Relaxed structures from a DFT study of gaseous Co(C2H4)2; name: bis(ethylene)cobalt

They can include metastable forms and fragments. An ion may have rearranged or come apart. Learned potentials proposed many of the starting structures.

The neutral form of Co(C2H4)2 (4 C, 1 Co and 8 H atoms, doublet), relaxed in ωB97X-D3(BJ):
13
pbc="F F F"
Co 0 0 0
C -0.838 -0.953 -1.537
C 0.506 -0.671 -1.807
H -1.64 -0.331 -1.952
H -1.15 -1.954 -1.213
H 1.277 -1.444 -1.7
H 0.787 0.179 -2.441
C 0.351 0.198 1.952
C -0.019 1.426 1.392
H -0.373 -0.408 2.511
H 1.403 -0.036 2.153
H 0.736 2.182 1.143
H -1.041 1.81 1.5

The cation of Co(C2H4)2 (4 C, 1 Co and 8 H atoms, charge +1, triplet), relaxed in ωB97X-D3(BJ):
13
pbc="F F F"
Co -0.001 -0.001 0
C 0.452 -1.171 -1.719
C -0.753 -0.554 -1.913
H 0.509 -2.201 -1.344
H 1.382 -0.738 -2.109
H -0.824 0.393 -2.464
H -1.697 -1.071 -1.698
C -0.17 0.327 2.097
C 0.471 1.397 1.535
H -1.251 0.348 2.286
H 0.394 -0.498 2.551
H 1.566 1.461 1.521
H -0.079 2.307 1.257

The anion of Co(C2H4)2 (4 C, 1 Co and 8 H atoms, charge -1, triplet), relaxed in ωB97X-D3(BJ):
13
pbc="F F F"
Co -0.411 0.241 -0.077
C -0.758 -0.432 -1.9
C 0.474 -0.998 -1.324
H -0.659 0.282 -2.735
H -1.62 -1.105 -2.044
H 0.481 -2.063 -1.04
H 1.445 -0.679 -1.736
C 0.697 0.296 1.549
C -0.48 1.173 1.662
H 0.73 -0.623 2.156
H 1.693 0.759 1.455
H -0.315 2.264 1.665
H -1.277 0.884 2.368
